Relaxed structures: Au(001) on SrO(001) (rock salt structure)

The metal film is strained to fit the substrate, and the learned potential PET-MAD placed it. DFT then relaxed the substrate's upper half and the film's two nearest planes, with the rest of the film rigid.

The interface (32 Au, 20 O and 20 Sr atoms), relaxed in r2SCAN+rVV10:
72
Lattice="3.6347 7.2695 0 -7.2695 3.6347 0 0 0 28.0937" pbc="T T F"
Sr 0 -0.001 5.5
Sr -3.635 3.634 5.5
Sr 0 3.634 5.5
Sr -3.635 7.269 5.5
Sr 0 7.269 5.5
O -1.817 1.817 5.555
O -5.452 5.451 5.555
O -1.817 5.451 5.555
O 1.817 5.451 5.555
O -1.817 9.086 5.555
O 0 0 8.036
Sr -1.817 1.817 8.036
O -3.635 3.635 8.036
O 0 3.635 8.036
Sr -5.452 5.452 8.036
Sr -1.817 5.452 8.036
Sr 1.817 5.452 8.036
O -3.635 7.27 8.036
O 0 7.27 8.036
Sr -1.817 9.087 8.036
Sr -7.262 3.64 10.601
Sr -3.631 3.63 10.595
Sr 0.008 3.634 10.628
Sr -3.631 7.276 10.61
Sr -0.004 7.271 10.614
O -1.816 9.081 10.639
O -1.798 1.829 10.662
O -1.793 5.44 10.663
O 1.799 5.441 10.661
O -5.461 5.477 10.658
O -0.006 0.027 13.046
O -3.608 3.626 13.021
O -0.026 7.237 13.114
O -3.642 7.297 13.085
Sr -1.839 1.787 13.204
Sr -5.389 5.424 13.201
Sr -1.85 5.452 13.2
Sr 1.849 5.505 13.193
Sr -1.826 9.104 13.195
O 0.048 3.635 13.362
Au 0.296 3.704 15.622
Au -0.412 6.546 15.909
Au 2.34 7.322 16.042
Au -4.071 8.161 15.977
Au -3.187 5.5 16.129
Au -2.359 2.777 16.152
Au -5.908 4.595 16.184
Au -1.391 9.168 16.262
Au 1.341 5.448 17.959
Au -0.458 1.93 18.124
Au -1.286 4.628 18.061
Au -5.043 6.462 18.121
Au -4.077 3.721 18.235
Au -2.267 7.288 18.167
Au 0.496 8.176 18.179
Au -3.248 10.028 18.198
Au -2.27 2.782 20.228
Au 0.456 3.691 20.228
Au -5.905 4.599 20.228
Au -3.179 5.508 20.228
Au -0.453 6.417 20.228
Au 2.273 7.325 20.228
Au -4.088 8.234 20.228
Au -1.362 9.143 20.228
Au -0.453 1.873 22.278
Au -4.088 3.691 22.278
Au -1.361 4.599 22.278
Au 1.365 5.508 22.278
Au -4.996 6.417 22.278
Au -2.27 7.325 22.278
Au 0.456 8.234 22.278
Au -3.179 10.051 22.278

The strained film alone (32 Au atoms), relaxed in r2SCAN+rVV10:
32
Lattice="3.6347 7.2695 0 -7.2695 3.6347 0 0 0 28.0937" pbc="T T F"
Au 0.434 3.715 16.032
Au -2.295 2.779 16.092
Au -5.906 4.593 16.094
Au -3.179 5.509 16.082
Au -0.453 6.433 16.052
Au 2.277 7.321 16.075
Au -4.077 8.232 16.064
Au -1.364 9.15 16.105
Au -0.451 1.883 18.133
Au -1.349 4.604 18.132
Au 1.355 5.493 18.129
Au -5.01 6.427 18.127
Au -2.27 7.32 18.144
Au -4.087 3.699 18.165
Au 0.462 8.226 18.152
Au -3.19 10.045 18.152
Au -2.27 2.782 20.228
Au 0.456 3.691 20.228
Au -5.905 4.599 20.228
Au -3.179 5.508 20.228
Au -0.453 6.417 20.228
Au 2.273 7.325 20.228
Au -4.088 8.234 20.228
Au -1.362 9.143 20.228
Au -0.453 1.873 22.278
Au -4.088 3.691 22.278
Au -1.361 4.599 22.278
Au 1.365 5.508 22.278
Au -4.996 6.417 22.278
Au -2.27 7.325 22.278
Au 0.456 8.234 22.278
Au -3.179 10.051 22.278

The substrate's slab alone (20 O and 20 Sr atoms), relaxed in r2SCAN+rVV10:
40
Lattice="3.6347 7.2695 0 -7.2695 3.6347 0 0 0 28.0937" pbc="T T F"
Sr 0 -0.001 5.5
Sr -3.635 3.634 5.5
Sr 0 3.634 5.5
Sr -3.635 7.269 5.5
Sr 0 7.269 5.5
O -1.817 1.817 5.555
O -5.452 5.451 5.555
O -1.817 5.451 5.555
O 1.817 5.451 5.555
O -1.817 9.086 5.555
O 0 0 8.036
Sr -1.817 1.817 8.036
O -3.635 3.635 8.036
O 0 3.635 8.036
Sr -5.452 5.452 8.036
Sr -1.817 5.452 8.036
Sr 1.817 5.452 8.036
O -3.635 7.27 8.036
O 0 7.27 8.036
Sr -1.817 9.087 8.036
Sr 0 0 10.616
O -1.817 1.817 10.644
Sr -3.635 3.635 10.616
Sr 0 3.634 10.616
O -5.452 5.452 10.644
O -1.817 5.452 10.644
O 1.817 5.452 10.644
Sr -3.635 7.269 10.616
Sr 0 7.269 10.616
O -1.817 9.086 10.644
O 0 0 13.1
O -3.635 3.634 13.1
O 0 3.634 13.1
O -3.635 7.269 13.1
O 0 7.269 13.1
Sr -1.817 1.817 13.16
Sr -5.452 5.452 13.16
Sr -1.818 5.452 13.16
Sr 1.817 5.452 13.16
Sr -1.817 9.087 13.16

The strained film alone (32 Au atoms), relaxed in r2SCAN+rVV10:
32
Lattice="3.6347 7.2695 0 -7.2695 3.6347 0 0 0 28.0937" pbc="T T F"
Au -2.241 2.798 15.333
Au 0.485 3.707 15.333
Au -5.876 4.616 15.333
Au -3.15 5.524 15.333
Au -0.424 6.433 15.333
Au 2.302 7.342 15.333
Au -4.059 8.251 15.333
Au -1.333 9.159 15.333
Au -0.423 1.891 17.405
Au -4.058 3.708 17.405
Au -1.332 4.617 17.405
Au 1.394 5.526 17.405
Au -4.966 6.434 17.405
Au -2.24 7.343 17.405
Au 0.486 8.252 17.405
Au -3.149 10.069 17.405
Au -2.237 2.804 19.487
Au 0.489 3.713 19.487
Au -5.872 4.622 19.487
Au -3.145 5.53 19.487
Au -0.419 6.439 19.487
Au 2.307 7.348 19.487
Au -4.054 8.256 19.487
Au -1.328 9.165 19.487
Au -0.419 1.896 21.537
Au -4.054 3.713 21.537
Au -1.328 4.622 21.537
Au 1.398 5.53 21.537
Au -4.963 6.439 21.537
Au -2.237 7.348 21.537
Au 0.489 8.256 21.537
Au -3.145 10.074 21.537
